Relaxed structures from a DFT study of these cases:
- F in place of one Ir atom in the top plane of the Ir(111) surface
- F in place of one Ir atom 2.2 Å below the Ir(111) surface
- F in place of one Ir atom 4.4 Å below the Ir(111) surface

They can include metastable forms, forms that only their symmetry keeps from distorting, and reference structures, such as a clean host or a free molecule. Many lattices were held, and may come from another functional. Learned potentials proposed many of the starting structures, and made any amorphous part.

A slab (1 F and 53 Ir atoms), relaxed in rev-vdW-DF2 with the first 18 atoms held:
54
Lattice="8.1915 0 0 -4.0958 7.0941 0 0 0 24.6" pbc="T T F"
Ir 1.365 0.788 5.5
Ir 4.096 0.788 5.5
Ir 6.826 0.788 5.5
Ir 0 3.153 5.5
Ir 2.731 3.153 5.5
Ir 5.461 3.153 5.5
Ir -1.365 5.518 5.5
Ir 1.365 5.518 5.5
Ir 4.096 5.518 5.5
Ir 0 0 7.73
Ir 2.731 0 7.73
Ir 5.461 0 7.73
Ir -1.365 2.365 7.73
Ir 1.365 2.365 7.73
Ir 4.096 2.365 7.73
Ir -2.73 4.729 7.73
Ir 0 4.729 7.73
Ir 2.73 4.729 7.73
Ir 0.001 1.568 9.934
Ir 2.731 1.576 9.935
Ir 5.459 1.574 9.932
Ir 1.373 3.945 9.934
Ir 4.096 3.94 9.933
Ir -2.73 6.306 9.933
Ir 0.001 6.308 9.932
Ir 2.73 6.306 9.938
Ir -1.364 3.94 9.971
Ir 1.364 0.784 12.173
Ir 4.094 0.789 12.165
Ir 6.826 0.799 12.174
Ir 0.016 3.143 12.153
Ir 5.462 3.149 12.175
Ir 2.733 3.155 12.173
Ir -1.361 5.518 12.175
Ir 1.355 5.512 12.174
Ir 4.097 5.517 12.162
Ir 0.006 0.011 14.381
Ir 2.731 0.042 14.418
Ir 5.437 0.013 14.381
Ir 1.392 2.348 14.4
Ir 4.059 2.342 14.418
Ir 6.801 2.367 14.395
Ir -2.729 4.728 14.357
Ir -0.015 4.749 14.396
Ir 2.724 4.717 14.381
Ir -0.008 1.576 16.531
Ir 1.361 3.946 16.531
Ir 4.095 3.986 16.529
Ir -2.771 6.282 16.529
Ir 5.519 1.625 16.573
Ir -1.373 3.945 16.553
Ir -0.014 6.23 16.574
Ir 2.744 6.297 16.57
F 4.236 0.707 18.028

A slab (1 F and 53 Ir atoms), relaxed in rev-vdW-DF2 with the first 18 atoms held:
54
Lattice="8.1915 0 0 -4.0958 7.0941 0 0 0 24.6" pbc="T T F"
Ir 1.365 0.788 5.5
Ir 4.096 0.788 5.5
Ir 6.826 0.788 5.5
Ir 0 3.153 5.5
Ir 2.731 3.153 5.5
Ir 5.461 3.153 5.5
Ir -1.365 5.518 5.5
Ir 1.365 5.518 5.5
Ir 4.096 5.518 5.5
Ir 0 0 7.73
Ir 2.731 0 7.73
Ir 5.461 0 7.73
Ir -1.365 2.365 7.73
Ir 1.365 2.365 7.73
Ir 4.096 2.365 7.73
Ir -2.73 4.729 7.73
Ir 0 4.729 7.73
Ir 2.73 4.729 7.73
Ir 0.002 1.573 9.93
Ir 2.733 1.578 9.939
Ir 5.46 1.576 9.933
Ir 1.371 3.94 9.934
Ir 4.094 3.94 9.933
Ir -2.732 6.309 9.93
Ir 0.002 6.311 9.934
Ir 2.733 6.307 9.939
Ir -1.363 3.942 9.969
Ir 1.364 0.787 12.166
Ir 4.1 0.784 12.174
Ir 6.828 0.789 12.164
Ir 0.008 3.149 12.171
Ir 2.729 3.158 12.175
Ir 5.462 3.153 12.174
Ir -1.364 5.527 12.171
Ir 1.36 5.514 12.161
Ir 4.098 5.517 12.164
Ir 0.02 0.01 14.377
Ir 2.729 0.042 14.421
Ir 5.452 0.02 14.4
Ir 1.401 2.34 14.421
Ir 4.068 2.348 14.389
Ir 6.817 2.365 14.377
Ir -0.006 4.726 14.35
Ir 2.743 4.71 14.4
Ir 5.457 4.719 14.377
Ir -0.023 1.58 16.534
Ir -1.332 3.959 16.54
Ir 1.336 3.974 16.529
Ir -2.737 6.283 16.534
Ir 0.013 6.264 16.53
Ir 5.474 1.547 16.567
Ir 4.077 3.966 16.568
Ir 2.743 6.312 16.578
F 4.335 2.508 18.137

A slab (1 F and 53 Ir atoms), relaxed in rev-vdW-DF2 with the first 18 atoms held:
54
Lattice="8.1915 0 0 -4.0958 7.0941 0 0 0 24.6" pbc="T T F"
Ir 1.365 0.788 5.5
Ir 4.096 0.788 5.5
Ir 6.826 0.788 5.5
Ir 0 3.153 5.5
Ir 2.731 3.153 5.5
Ir 5.461 3.153 5.5
Ir -1.365 5.518 5.5
Ir 1.365 5.518 5.5
Ir 4.096 5.518 5.5
Ir 0 0 7.73
Ir 2.731 0 7.73
Ir 5.461 0 7.73
Ir -1.365 2.365 7.73
Ir 1.365 2.365 7.73
Ir 4.096 2.365 7.73
Ir -2.73 4.729 7.73
Ir 0 4.729 7.73
Ir 2.73 4.729 7.73
Ir -0.019 1.565 9.942
Ir 2.75 1.565 9.943
Ir 5.461 1.578 9.937
Ir -1.369 3.943 9.938
Ir 4.1 3.943 9.938
Ir 1.365 3.963 9.943
Ir -2.73 6.301 9.938
Ir -0.002 6.304 9.937
Ir 2.733 6.305 9.937
Ir 4.048 0.816 12.148
Ir 6.875 0.815 12.148
Ir 1.366 5.461 12.148
Ir 1.365 0.782 12.164
Ir 5.461 3.133 12.18
Ir -0.005 3.155 12.164
Ir 2.735 3.155 12.165
Ir -1.348 5.527 12.181
Ir 4.079 5.526 12.18
F 1.366 7.093 13.847
Ir 0.019 0.002 14.398
Ir 2.713 0.003 14.398
Ir -1.353 2.377 14.398
Ir 1.365 2.363 14.363
Ir 4.084 2.378 14.398
Ir -2.73 4.728 14.4
Ir -0.005 4.71 14.398
Ir 2.737 4.71 14.398
Ir 5.462 1.532 16.481
Ir 0.039 6.326 16.482
Ir 2.694 6.326 16.481
Ir -0.028 1.558 16.554
Ir 2.76 1.559 16.554
Ir -1.357 3.936 16.574
Ir 4.09 3.936 16.574
Ir 1.366 3.973 16.554
Ir -2.729 6.313 16.574

A slab (1 F and 53 Ir atoms), relaxed in rev-vdW-DF2 with the first 18 atoms held:
54
Lattice="8.1915 0 0 -4.0958 7.0941 0 0 0 24.6" pbc="T T F"
Ir 1.365 0.788 5.5
Ir 4.096 0.788 5.5
Ir 6.826 0.788 5.5
Ir 0 3.153 5.5
Ir 2.731 3.153 5.5
Ir 5.461 3.153 5.5
Ir -1.365 5.518 5.5
Ir 1.365 5.518 5.5
Ir 4.096 5.518 5.5
Ir 0 0 7.73
Ir 2.731 0 7.73
Ir 5.461 0 7.73
Ir -1.365 2.365 7.73
Ir 1.365 2.365 7.73
Ir 4.096 2.365 7.73
Ir -2.73 4.729 7.73
Ir 0 4.729 7.73
Ir 2.73 4.729 7.73
Ir 0.003 1.578 9.934
Ir 2.73 1.557 9.946
Ir 5.457 1.578 9.934
Ir -1.365 3.895 9.903
Ir 1.349 3.95 9.946
Ir 4.112 3.95 9.946
Ir -2.77 6.328 9.903
Ir 0.039 6.328 9.902
Ir 2.73 6.302 9.934
F -1.366 5.518 11.664
Ir 1.354 0.809 12.174
Ir 4.106 0.808 12.174
Ir 6.826 0.788 12.167
Ir 0.012 3.133 12.174
Ir 5.448 3.133 12.174
Ir 2.73 3.152 12.167
Ir 1.388 5.516 12.174
Ir 4.072 5.516 12.174
Ir -1.365 2.382 14.37
Ir 1.366 2.365 14.379
Ir 4.095 2.364 14.379
Ir -2.7 4.746 14.356
Ir -0.031 4.746 14.357
Ir 2.73 4.728 14.379
Ir -4.08 7.084 14.369
Ir -1.366 7.058 14.356
Ir 1.349 7.084 14.37
Ir 2.73 1.588 16.546
Ir 1.376 3.935 16.546
Ir 4.085 3.934 16.546
Ir -0.005 1.572 16.553
Ir 5.466 1.573 16.553
Ir -1.365 3.951 16.567
Ir -2.722 6.299 16.567
Ir -0.01 6.3 16.567
Ir 2.73 6.312 16.552

A slab (1 F and 53 Ir atoms), relaxed in rev-vdW-DF2 with the first 18 atoms held:
54
Lattice="8.1915 0 0 -4.0958 7.0941 0 0 0 24.6" pbc="T T F"
Ir 1.365 0.788 5.5
Ir 4.096 0.788 5.5
Ir 6.826 0.788 5.5
Ir 0 3.153 5.5
Ir 2.731 3.153 5.5
Ir 5.461 3.153 5.5
Ir -1.365 5.518 5.5
Ir 1.365 5.518 5.5
Ir 4.096 5.518 5.5
Ir 0 0 7.73
Ir 2.731 0 7.73
Ir 5.461 0 7.73
Ir -1.365 2.365 7.73
Ir 1.365 2.365 7.73
Ir 4.096 2.365 7.73
Ir -2.73 4.729 7.73
Ir 0 4.729 7.73
Ir 2.73 4.729 7.73
Ir -0.01 1.581 9.933
Ir 2.727 1.556 9.946
Ir 5.45 1.583 9.936
Ir -1.357 3.933 9.93
Ir 1.35 3.95 9.94
Ir 4.112 3.954 9.946
Ir -2.75 6.318 9.881
Ir 0.011 6.303 9.93
Ir 2.721 6.312 9.933
F -1.839 5.787 11.992
Ir 4.108 0.806 12.171
Ir 6.817 0.793 12.171
Ir 1.339 0.862 12.18
Ir 5.451 3.132 12.171
Ir -0.01 3.158 12.165
Ir 2.723 3.157 12.171
Ir 1.356 5.524 12.165
Ir 4.019 5.504 12.18
Ir -1.373 2.386 14.374
Ir 1.348 2.381 14.393
Ir 4.084 2.371 14.381
Ir -2.726 4.734 14.412
Ir 2.708 4.736 14.393
Ir -0.046 4.756 14.358
Ir -4.088 7.089 14.374
Ir -1.367 7.087 14.411
Ir 1.342 7.09 14.374
Ir -0.02 1.575 16.566
Ir 2.719 1.603 16.561
Ir 5.454 1.581 16.558
Ir 1.364 3.942 16.566
Ir 4.068 3.936 16.561
Ir -1.363 3.951 16.577
Ir -2.739 6.31 16.581
Ir -0.009 6.299 16.577
Ir 2.722 6.322 16.566
